Relaxed point defects in KSnO2 (P-1)

Each is one defect in a periodic cell, named by the atoms that it adds and removes. Nearby atoms may have rearranged, and its site needn't be the most stable one. Unless it was free, the lattice is the bulk crystal's, which may come from another functional.

Sn in place of one O atom (K16O31Sn17, charge +5, atomic moments summing to 0.8 μB), loosely relaxed in r2SCAN:
64
Lattice="-7.9978 6.4806 -0.0231 1.8302 8.0845 -6.4815 -8.6274 -5.0399 -6.5544" pbc="T T T"
Sn -10.871 8.352 -11.709
K -6.21 2.776 -11.265
O -9.272 7.241 -11.336
O -12.386 7.182 -11.208
K -10.639 5.13 -10.035
K -14.172 5.738 -9.777
K -7.655 5.968 -9.675
K -4.564 5.593 -9.446
O -10.318 10.8 -8.708
O -12.532 3.495 -8.566
O -7.312 10.517 -8.395
K -10.67 1.516 -8.314
O -5.929 3.837 -8.336
O -8.956 3.953 -8.334
Sn -8.89 9.255 -8.206
O -15.418 3.605 -8.088
K -12.147 8.24 -8.118
Sn -7.478 2.559 -8
K -5.625 8.361 -7.995
O -9.414 -0.565 -7.295
O -10.741 5.969 -7.153
O -12.68 -0.44 -7.114
O -5.568 12.615 -7.087
O -4.177 6.119 -7.014
O -5.867 -0.738 -6.95
Sn -12.124 4.573 -6.945
O -7.313 6.182 -6.903
O -0.802 6.237 -6.783
Sn -10.962 -1.857 -6.651
Sn -7.906 -1.654 -6.569
Sn -4.028 11.343 -6.584
Sn -5.661 4.737 -6.471
Sn -9.008 4.877 -6.549
Sn -2.554 4.994 -6.471
Sn -7.104 11.314 -6.496
O -8.991 10.035 -6.278
O -2.277 10.042 -6.18
O -10.616 3.359 -6.086
O -7.431 3.47 -6.071
O -4.004 3.578 -6.036
O -9.337 -2.928 -5.857
O -5.52 10.089 -5.919
K -8.988 1.25 -5.14
K -2.56 1.532 -5.071
K -4.006 7.92 -5.062
Sn -5.65 0.034 -5
O -12.771 4.399 -4.956
Sn -7.32 7.02 -4.958
O -7.467 -0.829 -4.752
Sn -0.763 7.023 -4.827
O -8.962 5.77 -4.734
O -5.856 5.646 -4.634
O 0.717 5.628 -4.61
O -2.33 5.724 -4.549
Sn -11.706 2.755 -4.343
K -0.652 3.633 -3.395
K -7.342 3.768 -3.341
K -4.102 4.168 -3.304
K -10.437 4.934 -2.824
Sn -5.484 7.193 -1.972
O -2.502 2.284 -1.928
O -5.645 2.375 -1.927
Sn -4.139 1.049 -1.618
K -0.736 0.299 -1.221

Sn in place of one O atom (K16O31Sn17, charge -1, atomic moments summing to 0.7 μB), loosely relaxed in r2SCAN:
64
Lattice="-7.9978 6.4806 -0.0231 1.8302 8.0845 -6.4815 -8.6274 -5.0399 -6.5544" pbc="T T T"
Sn -10.751 8.411 -11.363
O -9.226 7.065 -11.195
K -6.341 2.59 -11.134
O -12.347 7.141 -11.126
K -10.595 5.164 -9.929
K -7.467 5.795 -9.724
K -4.058 5.564 -9.612
K -14.162 5.89 -9.648
Sn -14.034 2.653 -8.771
O -12.463 4.003 -8.649
O -5.848 3.794 -8.403
O -8.887 3.922 -8.372
O -15.587 3.964 -8.435
O -7.296 10.401 -8.423
O -10.341 10.499 -8.391
K -12.102 8.163 -8.07
K -5.572 8.297 -8.123
Sn -8.877 9.1 -8.128
K -10.807 1.784 -8.022
Sn -7.453 2.525 -8.016
O -10.652 6.015 -7.167
O -9.413 -0.57 -7.129
O -4.142 6.023 -7.073
O -5.574 12.552 -7.07
O -7.285 6.081 -6.975
O -12.606 -0.482 -6.887
O -5.908 -0.359 -6.916
O -0.771 6.153 -6.877
Sn -10.965 -1.859 -6.579
Sn -12.156 4.714 -6.57
Sn -7.848 -1.78 -6.466
Sn -5.637 4.672 -6.532
Sn -2.528 4.833 -6.503
Sn -9.037 4.861 -6.537
Sn -7.081 11.224 -6.526
Sn -3.948 11.389 -6.484
O -8.853 9.944 -6.169
O -7.389 3.418 -6.129
O -2.28 9.969 -6.136
Sn -13.908 2.609 -6.027
O -9.45 -3.079 -5.947
O -4.013 3.506 -5.929
O -10.45 3.557 -5.901
O -5.464 10.066 -5.93
K -3.985 7.914 -5.159
Sn -5.932 0.499 -5.024
K -9.297 1.258 -4.992
Sn -7.233 7.013 -5.03
K -2.61 1.332 -4.946
Sn -0.792 6.972 -4.931
O -4.354 -0.757 -4.687
O -5.848 5.537 -4.722
O -8.826 5.761 -4.655
O -7.547 -0.752 -4.606
O 0.67 5.569 -4.646
O -2.344 5.678 -4.621
K -7.32 3.698 -3.391
K -0.731 3.713 -3.33
K -10.674 4.345 -3.234
K -4.136 4.355 -3.157
O -2.542 2.328 -1.929
O -5.595 2.449 -1.857
Sn -4.119 1.053 -1.607
K -8.625 6.731 -1.502

Sn in place of one O atom (K16O31Sn17, charge -3, atomic moments summing to 0.7 μB), loosely relaxed in r2SCAN:
64
Lattice="-7.9978 6.4806 -0.0231 1.8302 8.0845 -6.4815 -8.6274 -5.0399 -6.5544" pbc="T T T"
O -9.084 6.997 -11.214
Sn -10.543 8.415 -11.233
K -6.294 2.628 -11.1
O -12.14 7.173 -10.975
K -10.552 5.169 -9.913
K -14.117 5.875 -9.677
K -7.413 5.86 -9.668
K -4.099 5.625 -9.576
O -7.476 9.856 -9.171
Sn -13.952 2.588 -8.775
O -12.425 3.983 -8.664
O -15.522 3.89 -8.478
O -5.892 3.807 -8.399
O -8.883 3.974 -8.356
O -10.419 10.64 -8.417
Sn -9.059 9.095 -8.234
K -10.801 1.703 -8.043
Sn -7.49 2.546 -8.024
K -12.159 8.161 -8.031
K -5.636 8.408 -8.022
O -9.321 -0.659 -7.206
O -10.688 5.989 -7.136
O -4.261 6.032 -7.009
O -5.895 -0.38 -6.937
O -7.33 6.1 -6.927
O -5.211 12.769 -6.901
O -12.44 -0.478 -6.85
O -1.285 6.518 -6.771
Sn -10.87 -1.911 -6.601
Sn -12.158 4.663 -6.563
Sn -6.834 11.333 -6.571
Sn -7.754 -1.841 -6.514
Sn -5.687 4.665 -6.49
Sn -2.562 4.845 -6.462
Sn -9.054 4.874 -6.508
Sn -3.745 11.459 -6.393
O -9.155 9.809 -6.191
O -7.416 3.414 -6.121
O -2.154 9.953 -6.137
O -9.351 -3.136 -5.969
Sn -13.805 2.521 -6.031
O -10.436 3.532 -5.917
O -4.108 3.508 -5.907
O -5.224 10.166 -5.774
K -9.201 1.213 -5.16
K -3.912 7.905 -5.172
Sn -5.922 0.448 -5.025
K -2.639 1.346 -4.968
Sn -7.245 7.006 -4.978
Sn -0.867 6.946 -4.811
O -7.502 -0.84 -4.661
O -4.347 -0.801 -4.677
O -5.943 5.478 -4.651
O 0.7 5.628 -4.663
O -8.859 5.773 -4.614
O -2.366 5.58 -4.467
K -7.389 3.543 -3.369
K -0.672 3.64 -3.45
K -10.645 4.225 -3.199
K -4.185 4.324 -3.132
O -2.49 2.271 -1.951
O -5.558 2.49 -1.784
Sn -4.115 1.029 -1.623
K -8.602 6.659 -1.483

O in place of one K atom (K15O33Sn16, charge +1), loosely relaxed in r2SCAN:
64
Lattice="-7.9978 6.4806 -0.0231 1.8302 8.0845 -6.4815 -8.6274 -5.0399 -6.5544" pbc="T T T"
Sn -10.944 8.525 -11.651
O -12.322 7.067 -11.272
O -9.291 7.331 -11.308
O -8.066 2.58 -10.181
K -4.096 5.185 -10.043
K -10.701 5.389 -9.95
K -7.515 6.038 -9.848
K -13.953 5.715 -9.724
O -7.271 10.148 -8.52
O -10.297 10.532 -8.46
O -15.521 3.934 -8.386
O -12.425 3.918 -8.423
O -5.803 3.911 -8.448
O -9.108 4.256 -8.356
Sn -7.567 3.073 -8.33
K -5.367 8.113 -8.254
K -12.182 8.235 -8.205
Sn -8.958 8.995 -8.202
K -10.787 1.778 -8.032
Sn -14.008 2.625 -8.049
O -9.35 -0.399 -7.286
O -5.525 12.27 -7.216
O -12.626 -0.503 -7.061
O -4.075 6.018 -7.071
O -10.778 6.175 -7.079
O -5.996 -0.189 -7.006
O -7.282 6.057 -6.871
O -0.583 6.131 -6.804
Sn -10.876 -1.731 -6.615
Sn -7.743 -1.553 -6.585
Sn -12.294 4.837 -6.559
Sn -2.47 4.825 -6.565
Sn -6.902 10.878 -6.647
Sn -3.851 11.232 -6.561
Sn -5.589 4.712 -6.505
Sn -9.212 4.979 -6.47
O -7.489 3.292 -6.326
O -8.868 9.859 -6.261
O -14.007 3.615 -6.203
O -5.285 9.771 -6.062
O -2.105 9.929 -6.08
O -3.976 3.535 -5.958
O -9.264 -2.795 -5.93
O -10.678 3.656 -5.913
Sn -5.969 0.64 -5.051
K -9.383 1.372 -5.003
K -2.674 1.35 -4.884
Sn -7.221 6.945 -4.924
K -3.916 7.81 -4.939
Sn -0.369 6.426 -4.839
O -4.503 -0.755 -4.706
O -7.535 -0.659 -4.722
O -5.815 5.485 -4.652
O -7.119 11.445 -4.713
O -8.843 5.706 -4.611
O -2.197 5.739 -4.56
K -0.67 3.376 -3.366
K -7.266 3.58 -3.383
K -4.051 4.251 -3.167
K -10.718 4.421 -3.174
O -5.432 2.248 -1.906
O -2.422 2.304 -1.864
Sn -3.906 0.942 -1.504
K -8.504 6.639 -1.054

O in place of one K atom (K15O33Sn16, charge -1), loosely relaxed in r2SCAN:
64
Lattice="-7.9978 6.4806 -0.0231 1.8302 8.0845 -6.4815 -8.6274 -5.0399 -6.5544" pbc="T T T"
Sn -10.86 8.468 -11.612
O -12.274 7.033 -11.26
O -9.242 7.221 -11.311
O -9.169 3.123 -10.498
K -4.114 5.103 -9.999
K -10.592 5.272 -9.895
K -7.503 5.655 -9.926
K -14.012 5.842 -9.704
O -7.259 10.188 -8.516
O -15.461 3.937 -8.419
O -12.399 3.937 -8.411
O -5.872 3.983 -8.358
O -10.323 10.403 -8.442
K -10.605 1.899 -8.226
O -8.915 4.171 -8.219
K -5.457 8.077 -8.2
Sn -8.887 8.948 -8.18
Sn -13.949 2.613 -8.063
Sn -7.486 2.731 -8.128
K -12.21 8.251 -8.138
O -9.345 -0.464 -7.265
O -5.502 12.321 -7.236
O -4.053 6.017 -7.094
O -12.607 -0.511 -7.045
O -10.721 6.145 -7.017
O -5.928 -0.3 -6.927
O -0.621 6.046 -6.942
O -7.271 6.253 -6.799
Sn -10.854 -1.791 -6.642
Sn -7.72 -1.624 -6.588
Sn -2.513 4.751 -6.573
Sn -6.946 10.986 -6.645
Sn -3.861 11.242 -6.568
Sn -12.219 4.796 -6.52
Sn -5.642 4.776 -6.481
Sn -9.09 4.956 -6.408
O -13.969 3.537 -6.193
O -8.821 9.827 -6.242
O -2.132 9.944 -6.157
O -7.395 3.532 -6.098
O -9.236 -2.911 -6.05
O -5.342 9.847 -6.02
O -4.036 3.522 -5.925
O -10.622 3.626 -5.867
K -9.344 1.304 -5.052
Sn -5.964 0.526 -4.985
Sn -0.528 6.639 -5.011
K -3.848 7.84 -4.953
K -2.652 1.353 -4.871
Sn -7.219 7.04 -4.846
O -7.135 11.767 -4.757
O -7.54 -0.782 -4.702
O -2.216 5.602 -4.678
O -4.48 -0.839 -4.639
O -5.742 5.642 -4.626
O -8.833 5.764 -4.534
K -7.237 3.618 -3.4
K -0.618 3.551 -3.362
K -10.71 4.323 -3.19
K -4.055 4.307 -3.166
O -5.47 2.267 -1.928
O -2.433 2.319 -1.944
Sn -3.937 0.964 -1.571
K -8.519 6.627 -1.281

O in place of one K atom (K15O33Sn16, charge -3), loosely relaxed in r2SCAN:
64
Lattice="-7.9978 6.4806 -0.0231 1.8302 8.0845 -6.4815 -8.6274 -5.0399 -6.5544" pbc="T T T"
K -14.119 9.394 -12.281
Sn -10.81 8.504 -11.625
O -12.32 7.145 -11.31
O -9.253 7.218 -11.316
O -7.842 3.032 -10.451
K -10.603 5.215 -9.954
K -4.105 5.144 -9.945
K -7.499 5.689 -9.867
K -14.115 5.993 -9.814
Sn -7.515 2.603 -8.507
O -12.451 3.927 -8.484
O -15.46 4.166 -8.507
O -7.268 10.161 -8.516
O -5.906 3.938 -8.398
O -10.398 10.317 -8.43
O -9.031 4.004 -8.277
K -10.727 1.79 -8.187
Sn -14.097 2.701 -8.236
K -5.464 8.12 -8.15
Sn -8.91 8.923 -8.204
K -12.24 8.246 -8.094
O -9.383 -0.38 -7.257
O -5.513 12.313 -7.268
O -12.609 -0.427 -7.07
O -4.118 5.948 -7.132
O -10.745 6.06 -7.087
O -0.758 5.841 -7.038
O -5.905 -0.308 -6.93
O -7.324 6.206 -6.885
Sn -10.858 -1.746 -6.679
Sn -7.74 -1.533 -6.631
Sn -12.252 4.749 -6.565
Sn -7.072 11.068 -6.645
Sn -3.908 11.234 -6.591
Sn -5.716 4.681 -6.515
Sn -2.524 4.732 -6.536
Sn -9.097 4.831 -6.473
O -14.06 3.498 -6.27
O -8.856 9.688 -6.245
O -2.151 10.045 -6.159
O -9.225 -2.822 -6.083
O -7.457 3.566 -6.011
O -5.408 9.909 -5.98
O -10.7 3.547 -5.901
O -4.087 3.467 -5.927
K -9.261 1.39 -5.088
Sn -0.674 7.018 -5.11
Sn -5.926 0.528 -4.989
K -3.974 7.721 -5.048
K -2.638 1.327 -4.901
Sn -7.309 6.996 -4.916
O 0.712 5.482 -4.838
O -4.496 -0.903 -4.665
O -7.54 -0.733 -4.72
O -5.8 5.634 -4.679
O -2.261 5.537 -4.645
O -8.922 5.741 -4.634
K -0.669 3.67 -3.456
K -7.294 3.707 -3.357
K -10.691 4.346 -3.178
K -4.132 4.28 -3.217
O -2.491 2.439 -1.978
O -5.488 2.221 -1.919
Sn -3.865 0.976 -1.545

O in place of one K atom (K15O33Sn16, charge -2, atomic moments summing to 0.7 μB), loosely relaxed in r2SCAN:
64
Lattice="-7.9978 6.4806 -0.0231 1.8302 8.0845 -6.4815 -8.6274 -5.0399 -6.5544" pbc="T T T"
K -14.115 9.391 -12.203
Sn -10.814 8.492 -11.621
O -12.319 7.127 -11.302
O -9.255 7.213 -11.308
O -8.082 3.015 -10.487
K -4.095 5.168 -9.967
K -10.621 5.238 -9.935
K -7.518 5.724 -9.863
K -14.082 5.961 -9.775
O -12.458 3.921 -8.471
O -5.926 3.936 -8.451
O -15.466 4.147 -8.495
O -7.272 10.172 -8.515
O -10.37 10.367 -8.455
Sn -7.551 2.626 -8.436
O -9.045 4.025 -8.288
Sn -14.103 2.685 -8.216
K -5.452 8.121 -8.194
Sn -8.919 8.939 -8.201
K -10.75 1.788 -8.14
K -12.241 8.252 -8.101
O -9.383 -0.391 -7.248
O -4.113 5.968 -7.15
O -5.505 12.308 -7.249
O -12.617 -0.464 -7.058
O -10.751 6.072 -7.089
O -0.728 5.908 -6.996
O -5.914 -0.301 -6.932
O -7.319 6.204 -6.904
Sn -10.85 -1.761 -6.667
Sn -7.74 -1.541 -6.621
Sn -5.714 4.7 -6.553
Sn -12.258 4.757 -6.56
Sn -2.53 4.755 -6.572
Sn -7.023 11.028 -6.648
Sn -3.884 11.226 -6.586
Sn -9.111 4.85 -6.484
O -14.062 3.5 -6.258
O -8.87 9.75 -6.25
O -9.22 -2.837 -6.06
O -7.448 3.529 -6.118
O -2.129 9.983 -6.145
O -5.383 9.881 -5.999
O -4.065 3.506 -5.942
O -10.694 3.562 -5.901
K -9.287 1.372 -5.063
Sn -0.614 6.878 -5.098
Sn -5.932 0.539 -4.995
K -3.982 7.759 -5.041
K -2.638 1.321 -4.91
Sn -7.295 6.989 -4.931
O 0.751 5.401 -4.814
O -4.494 -0.883 -4.667
O -7.538 -0.73 -4.713
O -5.794 5.618 -4.705
O -2.242 5.645 -4.658
O -8.898 5.725 -4.645
K -0.674 3.627 -3.431
K -7.284 3.698 -3.384
K -4.118 4.301 -3.213
K -10.678 4.38 -3.173
O -2.496 2.437 -1.97
O -5.473 2.228 -1.92
Sn -3.867 0.971 -1.563

O in place of one Sn atom (K16O33Sn15, charge +2), loosely relaxed in r2SCAN:
64
Lattice="-7.9978 6.4806 -0.0231 1.8302 8.0845 -6.4815 -8.6274 -5.0399 -6.5544" pbc="T T T"
O -8.329 4.057 -12.106
Sn -10.602 8.291 -11.573
K -5.857 2.893 -11.468
O -9.209 6.813 -11.265
O -12.242 7.107 -11.207
K -10.69 5.129 -9.843
K -14.231 5.934 -9.758
K -7.44 5.785 -9.66
K -4.033 5.333 -9.649
O -12.479 3.715 -8.408
O -8.787 3.799 -8.4
O -7.289 10.507 -8.384
O -5.735 3.823 -8.276
O -10.309 10.564 -8.281
O -7.791 -2.348 -8.229
K -10.625 1.727 -8.18
K -11.935 8.255 -8.151
K -5.616 8.287 -8.073
Sn -7.272 2.485 -7.974
Sn -8.823 9.225 -7.925
Sn -14.173 2.711 -7.843
O -10.456 5.985 -7.26
O -9.473 -1.005 -7.174
O -5.447 -0.253 -7.246
O -0.701 6.38 -7.066
O -5.431 12.601 -7.149
O -12.526 -0.729 -6.973
O -4.122 6.158 -7.038
O -8.243 -1.729 -6.941
O -7.248 6.096 -6.904
Sn -11.954 4.748 -6.675
Sn -8.931 4.777 -6.568
Sn -7.007 11.414 -6.552
Sn -11.084 -2.306 -6.515
Sn -2.48 5.072 -6.478
Sn -3.943 11.286 -6.521
Sn -5.563 4.775 -6.429
O -7.299 3.415 -6.076
O -2.409 9.648 -6.144
O -8.779 10.29 -6.055
O -10.478 3.491 -6.019
O -13.934 3.647 -6.024
O -5.541 10.158 -5.856
O -3.878 3.755 -5.711
Sn -6.397 -0.813 -5.625
Sn -0.588 7.355 -5.304
K -2.921 1.217 -5.002
Sn -7.361 7.016 -4.995
K -9.267 1.3 -4.918
O -4.512 -0.936 -4.822
K -4.232 7.978 -4.83
O -8.877 5.672 -4.683
O 0.819 6.068 -4.747
O -2.17 6.321 -4.676
O -5.847 5.69 -4.608
O -7.59 -0.509 -4.173
K -7.287 3.666 -3.387
K -0.846 3.779 -3.403
K -10.734 4.252 -3.341
K -4.15 4.407 -3.075
O -2.539 2.034 -1.868
O -5.595 2.362 -1.895
K -8.658 6.573 -1.834
Sn -4.25 0.839 -1.727

O in place of one Sn atom (K16O33Sn15, charge -2), loosely relaxed in r2SCAN:
64
Lattice="-7.9978 6.4806 -0.0231 1.8302 8.0845 -6.4815 -8.6274 -5.0399 -6.5544" pbc="T T T"
Sn -10.743 8.56 -11.485
O -9.24 7.185 -11.182
O -12.337 7.277 -11.142
K -6.248 2.887 -10.851
K -10.787 5.301 -9.923
K -3.965 5.34 -9.823
K -7.517 5.704 -9.656
K -14.161 5.821 -9.705
O -8.509 2.618 -9.178
O -9.17 3.839 -8.597
O -12.516 3.796 -8.47
O -5.695 4.009 -8.497
O -15.568 3.864 -8.375
O -7.237 10.362 -8.366
O -10.312 10.456 -8.333
K -10.641 1.649 -8.112
K -4.3 1.86 -8.06
Sn -14.071 2.497 -8.079
K -5.525 8.22 -8.02
Sn -8.838 9.093 -8.04
O -10.628 5.846 -7.225
O -9.329 -0.549 -7.136
O -5.541 12.579 -7.099
O -5.941 -0.416 -6.954
O -7.395 6.061 -6.97
O -4.091 6.069 -7.039
O -12.581 -0.402 -6.928
O -0.73 6.09 -6.899
Sn -9.018 4.594 -6.588
Sn -5.697 4.597 -6.613
Sn -12.193 4.65 -6.601
Sn -10.877 -1.804 -6.519
Sn -7.725 -1.731 -6.512
Sn -2.511 4.896 -6.457
Sn -7.08 11.291 -6.487
Sn -3.935 11.442 -6.47
O -14.009 3.399 -6.172
O -8.813 9.937 -6.097
O -2.244 10.075 -6.085
O -10.652 3.407 -5.961
O -7.433 3.434 -6.038
O -9.263 -2.989 -5.896
O -3.991 3.529 -5.886
O -5.434 10.123 -5.862
K -9.173 1.309 -5.092
K -10.601 7.73 -5.112
Sn -5.899 0.452 -5.034
Sn -7.36 6.873 -5.027
K -4.088 7.79 -4.928
O -4.377 -0.893 -4.765
O -5.826 5.573 -4.756
Sn -0.728 7.141 -4.829
O -7.473 -0.84 -4.657
O -8.932 5.599 -4.69
O 0.747 5.703 -4.618
O -2.255 5.729 -4.534
K -7.281 3.703 -3.363
K -0.68 3.717 -3.341
K -10.688 4.273 -3.197
K -4.117 4.334 -3.199
O -5.556 2.449 -1.825
O -2.476 2.364 -1.833
Sn -4.067 1.083 -1.512
K -8.74 6.679 -1.385

O in place of one Sn atom (K16O33Sn15, charge -4), loosely relaxed in r2SCAN:
64
Lattice="-7.9978 6.4806 -0.0231 1.8302 8.0845 -6.4815 -8.6274 -5.0399 -6.5544" pbc="T T T"
O -8.132 3.931 -12.486
K -13.745 9.403 -11.743
O -8.945 6.691 -11.35
O -12.092 7.194 -11.07
K -10.607 5.265 -9.955
K -3.982 5.321 -9.871
K -7.249 5.906 -9.659
K -14.216 5.912 -9.525
O -12.547 4.046 -8.514
O -8.787 4.033 -8.455
O -5.775 3.825 -8.433
K -10.754 2.009 -8.319
O -15.932 3.627 -8.27
O -10.298 10.498 -8.268
Sn -7.384 2.595 -8.154
K -11.987 8.188 -8.24
O -7.285 10.401 -8.237
Sn -14.052 2.615 -8.02
Sn -8.833 9.113 -7.957
K -5.567 8.297 -7.906
O -8.618 -1.846 -7.358
O -10.9 -0.365 -7.258
O -10.581 6.07 -7.159
O -5.699 12.572 -7.093
O -13.506 0.207 -6.962
O -4.17 6.031 -7.047
O -7.254 6.078 -6.881
O -5.555 -0.097 -6.779
O -0.803 6.202 -6.813
Sn -10.611 -2.335 -6.677
Sn -12.212 4.793 -6.561
Sn -9.047 4.841 -6.584
Sn -5.593 4.647 -6.497
Sn -2.515 4.923 -6.399
Sn -7.115 11.332 -6.379
Sn -3.991 11.551 -6.418
O -13.618 3.269 -6.152
O -7.363 3.392 -6.204
O -2.266 10.157 -6.21
O -10.536 3.55 -6.11
O -8.818 9.993 -5.996
K -8.678 0.305 -5.892
O -3.988 3.504 -5.924
O -5.479 10.201 -5.717
Sn -12.069 0.256 -5.414
Sn -0.706 7.329 -4.966
K -2.557 1.356 -4.92
Sn -7.239 6.895 -4.912
K -4.058 7.902 -4.851
Sn -5.645 0.485 -4.734
O -4.202 -0.986 -4.594
O -5.83 5.46 -4.625
O -8.825 5.612 -4.641
O -2.373 5.726 -4.559
O 0.744 5.885 -4.572
O -7.187 -0.528 -3.938
K -7.341 3.442 -3.464
K -10.598 3.894 -3.435
K -0.81 3.905 -3.202
K -4.083 4.414 -2.893
O -2.541 2.054 -2.085
O -5.678 2.539 -1.781
K -8.86 6.372 -1.843
Sn -4.275 1.063 -1.573

O in place of one Sn atom (K16O33Sn15, charge -6), loosely relaxed in r2SCAN:
64
Lattice="-7.9978 6.4806 -0.0231 1.8302 8.0845 -6.4815 -8.6274 -5.0399 -6.5544" pbc="T T T"
K -5.914 2.885 -11.585
Sn -10.596 8.267 -11.563
O -9.318 6.691 -11.418
O -12.331 7.221 -11
K -10.638 5.138 -9.942
K -4.061 5.467 -9.943
K -7.344 6.092 -9.808
K -14.164 5.937 -9.648
O -5.834 3.918 -8.439
O -12.41 4.143 -8.446
O -8.829 4.09 -8.365
O -10.354 10.552 -8.402
O -7.321 10.512 -8.345
K -12.017 8.314 -8.245
Sn -7.422 2.656 -8.084
Sn -8.846 9.188 -8.141
Sn -13.903 2.734 -8.017
K -5.503 8.4 -7.956
K -10.726 1.839 -7.739
O -9.991 -0.577 -7.489
O -4.176 6.089 -7.107
O -10.505 6.225 -7.129
O -5.652 12.605 -7.095
O -13.048 -0.359 -6.921
O -7.263 6.191 -6.921
O -5.392 0.134 -6.821
O -0.844 6.129 -6.844
Sn -10.49 -2.319 -6.636
K -7.642 -1.045 -6.602
Sn -5.632 4.776 -6.518
Sn -2.541 4.932 -6.503
Sn -12.141 4.978 -6.521
Sn -9.016 4.963 -6.523
Sn -7.183 11.385 -6.459
O -0.6 8.741 -6.441
Sn -4.059 11.366 -6.443
O -7.351 3.541 -6.159
O -13.624 3.558 -6.134
O -8.924 9.947 -6.14
O -4.036 3.588 -5.966
O -10.525 3.755 -5.918
O -2.907 9.776 -5.94
O -8.86 -3.052 -5.773
O -5.702 10.176 -5.781
Sn -7.251 7.087 -4.961
K -2.59 1.463 -4.861
Sn -0.834 7.252 -4.86
Sn -5.681 0.742 -4.731
O -2.398 5.755 -4.652
K -4.158 7.876 -4.706
O -4.231 -0.751 -4.578
O -5.833 5.63 -4.643
O -8.799 5.785 -4.591
O 0.708 5.868 -4.629
O -7.209 -0.348 -4.04
K -7.326 3.558 -3.441
K -0.695 3.785 -3.343
K -10.631 4.317 -3.209
K -4.047 4.36 -2.934
O -6.793 8.779 -2.297
O -2.598 2.202 -2.043
O -5.646 2.472 -1.824
K -8.529 6.712 -1.714
Sn -4.121 0.919 -1.348

O in place of one Sn atom (K16O33Sn15, charge -1, atomic moments summing to 0.8 μB), loosely relaxed in r2SCAN:
64
Lattice="-7.9978 6.4806 -0.0231 1.8302 8.0845 -6.4815 -8.6274 -5.0399 -6.5544" pbc="T T T"
Sn -10.723 8.538 -11.5
O -9.223 7.164 -11.197
O -12.321 7.26 -11.149
K -6.171 2.918 -10.954
K -10.807 5.347 -9.909
K -3.991 5.34 -9.82
K -7.504 5.719 -9.659
K -14.138 5.793 -9.694
O -8.539 2.83 -9.372
O -9.195 3.894 -8.622
O -12.49 3.779 -8.458
O -5.725 3.977 -8.491
O -15.547 3.836 -8.377
O -7.256 10.392 -8.347
O -10.304 10.514 -8.327
K -10.577 1.668 -8.092
K -4.311 1.844 -8.057
Sn -14.042 2.476 -8.07
K -5.53 8.226 -8.027
Sn -8.857 9.121 -8.025
O -9.32 -0.571 -7.154
O -10.625 5.848 -7.202
O -5.53 12.568 -7.076
O -5.941 -0.432 -6.958
O -7.422 6.07 -6.956
O -4.124 6.072 -7.033
O -12.573 -0.453 -6.931
O -0.717 6.182 -6.833
Sn -12.203 4.644 -6.591
Sn -5.733 4.593 -6.615
Sn -10.864 -1.834 -6.533
Sn -7.725 -1.754 -6.518
Sn -9.034 4.65 -6.517
Sn -2.565 4.89 -6.454
Sn -7.047 11.278 -6.475
Sn -3.916 11.414 -6.463
O -14.008 3.383 -6.165
O -7.479 3.436 -6.056
O -8.828 10.004 -6.091
O -2.207 10.002 -6.069
O -10.637 3.424 -5.952
O -9.266 -3.034 -5.916
O -4.013 3.527 -5.881
O -5.43 10.107 -5.847
K -9.185 1.288 -5.063
K -2.622 1.26 -5.065
Sn -5.916 0.443 -5.038
Sn -7.345 6.899 -5.018
Sn -0.717 7.032 -4.87
K -4.113 7.808 -4.911
O -4.387 -0.894 -4.762
O -5.844 5.561 -4.757
O -7.481 -0.859 -4.668
O -8.926 5.642 -4.638
O 0.767 5.687 -4.587
O -2.282 5.763 -4.534
K -7.273 3.682 -3.364
K -0.671 3.663 -3.331
K -10.698 4.305 -3.184
K -4.128 4.331 -3.177
O -2.477 2.339 -1.848
O -5.556 2.416 -1.805
Sn -4.059 1.056 -1.522
K -8.696 6.678 -1.483

O in place of one Sn atom (K16O33Sn15, charge -3, atomic moments summing to 0.7 μB), loosely relaxed in r2SCAN:
64
Lattice="-7.9978 6.4806 -0.0231 1.8302 8.0845 -6.4815 -8.6274 -5.0399 -6.5544" pbc="T T T"
O -8.222 3.853 -12.381
K -13.706 9.431 -11.728
O -8.969 6.667 -11.357
O -12.084 7.203 -11.086
K -10.618 5.301 -9.912
K -3.976 5.335 -9.884
K -7.244 5.901 -9.671
K -14.199 5.912 -9.512
O -12.537 4.026 -8.528
O -8.777 4 -8.484
O -5.741 3.836 -8.401
K -10.737 2.002 -8.286
O -10.303 10.507 -8.273
O -15.962 3.556 -8.198
K -11.986 8.191 -8.213
O -7.287 10.377 -8.234
Sn -7.346 2.595 -8.136
Sn -14.036 2.583 -8.02
K -5.587 8.279 -7.929
Sn -8.853 9.113 -7.937
O -10.925 -0.395 -7.277
O -8.672 -1.974 -7.249
O -10.574 6.059 -7.179
O -5.71 12.582 -7.065
O -13.512 0.227 -6.969
O -4.152 6.069 -7.047
O -7.25 6.086 -6.895
O -0.779 6.21 -6.88
O -5.558 -0.119 -6.802
Sn -10.69 -2.357 -6.666
Sn -12.204 4.777 -6.573
Sn -9.039 4.837 -6.601
Sn -5.583 4.686 -6.483
Sn -2.506 4.973 -6.435
Sn -7.097 11.296 -6.392
Sn -3.991 11.562 -6.421
O -13.592 3.242 -6.156
O -7.345 3.414 -6.206
O -2.289 10.088 -6.196
O -10.521 3.543 -6.124
O -8.842 10.059 -5.979
K -8.691 0.272 -5.91
O -3.94 3.6 -5.839
O -5.476 10.203 -5.712
Sn -12.074 0.267 -5.414
Sn -0.661 7.263 -5.084
K -2.563 1.339 -4.925
Sn -7.26 6.912 -4.926
Sn -5.648 0.479 -4.763
K -4.106 7.999 -4.837
O -8.825 5.61 -4.655
O -4.198 -0.985 -4.613
O -5.822 5.51 -4.624
O 0.729 5.875 -4.57
O -2.3 5.957 -4.599
O -7.189 -0.526 -3.96
K -7.339 3.442 -3.48
K -10.593 3.874 -3.464
K -0.8 3.86 -3.138
K -4.075 4.447 -2.92
O -2.55 2.006 -2.055
K -8.857 6.36 -1.86
O -5.661 2.575 -1.782
Sn -4.317 1.044 -1.604
